Relaxed structures from a DFT study of the etch step *Hf + *OH + HCl(g) + H2O(g) → *Hf-Cl + H2O(g) + H2O(g) (HCl turning OH into H2O, with H2O as the proton's relay) on aminated monoclinic HfO2(001), with 3.8 bridging NH2 and 3.8 bridging OH per nm²

They can include metastable forms and reference structures, such as a clean host or a free molecule. Learned potentials proposed many of the starting structures, and made any amorphous part.

A slab (ClH27Hf32N8O65), relaxed in r2SCAN+rVV10 with the first 40 atoms held:
133
Lattice="10.179 0 0 0 10.3684 0 0 0 27.5" pbc="T T F"
H 9.373 1.047 6
H 4.284 1.05 6.001
H 4.287 6.232 6
H 9.374 6.232 6.001
H 3.098 2.048 6.49
H 8.188 2.046 6.488
H 3.101 7.231 6.486
H 8.187 7.23 6.488
N 3.767 1.36 6.815
N 8.857 1.359 6.814
N 3.769 6.543 6.813
N 8.856 6.543 6.815
O 4.429 3.962 7.258
O 9.518 3.962 7.258
O 4.428 9.146 7.258
O 9.518 9.146 7.258
H 0.518 0.019 7.366
H 5.608 0.019 7.365
H 0.519 5.203 7.365
H 5.607 5.203 7.37
O 1.145 0.739 7.639
O 6.234 0.739 7.64
O 1.146 5.925 7.638
O 6.234 5.923 7.642
Hf 2.993 4.974 8.156
Hf 8.082 4.974 8.157
Hf 2.992 10.159 8.157
Hf 8.082 10.158 8.157
Hf 5.071 2.413 8.383
Hf 10.161 2.412 8.382
Hf 5.071 7.597 8.383
Hf 10.16 7.596 8.383
O 1.775 3.385 8.637
O 6.864 3.384 8.637
O 1.775 8.568 8.637
O 6.864 8.569 8.637
O 3.574 1.24 9.471
O 8.664 1.239 9.47
O 3.574 6.424 9.47
O 8.663 6.423 9.471
O 4.037 3.896 9.778
O 9.132 3.899 9.774
O 4.039 9.081 9.77
O 9.128 9.079 9.771
O 0.781 1.695 10.328
O 5.874 1.69 10.323
O 0.781 6.876 10.335
O 5.872 6.873 10.325
Hf 2.459 2.783 10.663
Hf 7.555 2.778 10.653
Hf 2.467 7.96 10.655
Hf 7.554 7.957 10.654
Hf 4.693 0.227 11.105
Hf 9.789 0.218 11.102
Hf 4.696 5.408 11.108
Hf 9.798 5.402 11.121
O 1.33 4.308 11.379
O 6.41 4.303 11.362
O 1.323 9.485 11.358
O 6.405 9.482 11.361
O 3.123 1.337 12.047
O 8.221 1.332 12.038
O 3.125 6.516 12.055
O 8.217 6.517 12.063
O 3.63 3.849 12.346
O 8.715 3.837 12.324
O 3.624 9.021 12.32
O 8.707 9.022 12.323
O 0.342 0.858 13.003
O 5.427 0.878 12.999
O 0.333 6.039 13.042
O 5.439 6.062 12.998
Hf 7.143 10.146 13.247
Hf 7.137 4.945 13.262
Hf 2.08 4.957 13.307
Hf 2.062 10.131 13.258
Hf 4.284 2.41 13.731
Hf 9.4 2.396 13.702
Hf 4.275 7.57 13.719
Hf 9.357 7.578 13.722
O 0.924 3.447 14.013
O 6.004 3.443 14.011
O 0.867 8.655 14.018
O 5.968 8.675 14.039
O 2.709 1.277 14.607
O 7.815 1.273 14.594
O 2.717 6.478 14.637
O 7.756 6.443 14.662
O 8.302 3.922 14.875
O 3.174 9.125 14.876
O 8.257 9.127 14.888
O 3.218 3.968 14.955
O 4.982 1.774 15.723
O 10.059 1.816 15.739
O 4.98 6.997 15.707
O 9.996 7.016 15.733
Hf 6.727 7.993 15.944
Hf 1.707 2.75 15.98
Hf 6.773 2.728 15.955
Hf 1.642 7.947 15.963
Hf 3.742 0.19 16.217
Hf 8.848 0.219 16.207
Hf 8.899 5.329 16.178
Hf 3.74 5.454 16.388
O 5.606 4.352 16.614
O 0.526 4.454 16.604
O 0.506 9.639 16.702
O 5.624 9.647 16.685
H 1.152 5.218 16.89
H 6.242 0.002 16.98
H 1.143 10.352 16.986
O 2.314 1.193 17.129
O 7.419 1.22 17.134
O 2.109 6.366 17.091
H 6.098 4.963 17.185
O 7.457 6.417 17.194
N 8.094 3.832 17.549
N 2.975 8.958 17.515
N 8.056 8.993 17.537
N 2.899 3.789 17.58
H 8.761 3.127 17.844
H 8.786 8.362 17.85
H 3.591 3.14 17.936
H 3.632 8.259 17.859
H 7.495 6.506 18.176
H 2.455 9.261 18.331
H 2.396 4.132 18.391
H 7.599 4.103 18.392
H 7.565 9.32 18.36
Cl 4.632 6.275 18.766
H 6.472 6.248 19.803
O 7.452 6.236 19.85
H 7.697 6.884 20.516

A slab (ClH27Hf32N8O65), relaxed in r2SCAN+rVV10 with the first 40 atoms held:
133
Lattice="10.179 0 0 0 10.3684 0 0 0 27.5" pbc="T T F"
H 9.373 1.047 6
H 4.284 1.05 6.001
H 4.287 6.232 6
H 9.374 6.232 6.001
H 3.098 2.048 6.49
H 8.188 2.046 6.488
H 3.101 7.231 6.486
H 8.187 7.23 6.488
N 3.767 1.36 6.815
N 8.857 1.359 6.814
N 3.769 6.543 6.813
N 8.856 6.543 6.815
O 4.429 3.962 7.258
O 9.518 3.962 7.258
O 4.428 9.146 7.258
O 9.518 9.146 7.258
H 0.518 0.019 7.366
H 5.608 0.019 7.365
H 0.519 5.203 7.365
H 5.607 5.203 7.37
O 1.145 0.739 7.639
O 6.234 0.739 7.64
O 1.146 5.925 7.638
O 6.234 5.923 7.642
Hf 2.993 4.974 8.156
Hf 8.082 4.974 8.157
Hf 2.992 10.159 8.157
Hf 8.082 10.158 8.157
Hf 5.071 2.413 8.383
Hf 10.161 2.412 8.382
Hf 5.071 7.597 8.383
Hf 10.16 7.596 8.383
O 1.775 3.385 8.637
O 6.864 3.384 8.637
O 1.775 8.568 8.637
O 6.864 8.569 8.637
O 3.574 1.24 9.471
O 8.664 1.239 9.47
O 3.574 6.424 9.47
O 8.663 6.423 9.471
O 4.038 3.898 9.774
O 9.128 3.898 9.775
O 4.039 9.082 9.773
O 9.127 9.08 9.778
O 0.784 1.685 10.323
O 5.872 1.691 10.329
O 0.785 6.869 10.325
O 5.87 6.877 10.329
Hf 2.463 2.775 10.655
Hf 7.554 2.777 10.658
Hf 2.465 7.958 10.655
Hf 7.551 7.962 10.66
Hf 4.703 0.221 11.11
Hf 9.785 0.224 11.11
Hf 4.698 5.406 11.11
Hf 9.785 5.409 11.111
O 1.313 4.294 11.375
O 6.411 4.301 11.367
O 1.314 9.476 11.37
O 6.415 9.486 11.374
O 3.131 1.333 12.04
O 3.128 6.516 12.048
O 8.217 6.519 12.048
O 8.215 1.332 12.051
O 3.619 3.842 12.328
O 8.714 3.837 12.332
O 3.625 9.021 12.326
O 8.715 9.027 12.344
O 0.345 0.877 13.003
O 5.429 0.866 13.02
O 0.341 6.065 13.015
O 5.432 6.051 13.012
Hf 2.048 4.945 13.27
Hf 7.152 4.952 13.267
Hf 2.055 10.132 13.259
Hf 7.151 10.137 13.284
Hf 4.284 2.405 13.713
Hf 9.373 2.394 13.726
Hf 4.293 7.582 13.716
Hf 9.376 7.594 13.733
O 0.882 3.469 14.046
O 5.979 3.473 14.027
O 5.992 8.641 14.026
O 0.885 8.669 14.054
O 2.703 1.277 14.595
O 7.799 1.282 14.623
O 2.707 6.46 14.613
O 7.805 6.466 14.613
O 3.18 3.938 14.899
O 8.276 3.943 14.899
O 3.188 9.117 14.887
O 8.283 9.139 14.934
O 4.941 1.836 15.738
O 10.053 1.789 15.752
O 4.956 6.996 15.75
O 10.066 6.993 15.759
Hf 1.674 2.741 15.99
Hf 6.754 2.765 15.976
Hf 1.698 7.919 15.972
Hf 6.763 7.942 15.987
Hf 3.759 0.212 16.195
Hf 3.751 5.383 16.229
Hf 8.842 5.393 16.231
Hf 8.817 0.228 16.295
O 0.522 4.437 16.7
O 5.61 4.457 16.699
O 5.602 9.641 16.652
O 0.515 9.588 16.768
H 6.221 0.001 16.947
H 1.143 5.15 17.002
H 6.236 5.174 16.99
H 1.143 10.334 16.995
O 2.312 1.191 17.117
O 7.318 1.212 17.12
O 2.322 6.402 17.148
O 7.404 6.403 17.136
N 8.069 3.807 17.544
N 3.008 9 17.545
N 2.981 3.799 17.555
N 8.004 8.999 17.584
H 3.653 3.109 17.87
H 8.744 3.117 17.855
H 3.689 8.323 17.868
H 8.597 8.272 17.966
H 2.457 4.085 18.374
H 7.556 4.095 18.37
H 0.405 8.864 18.375
H 2.574 9.404 18.366
H 7.474 9.359 18.37
Cl 9.77 1.149 19.315
O 0.269 8.677 19.334
H 10.14 10.243 19.538
H 1.083 8.265 19.643
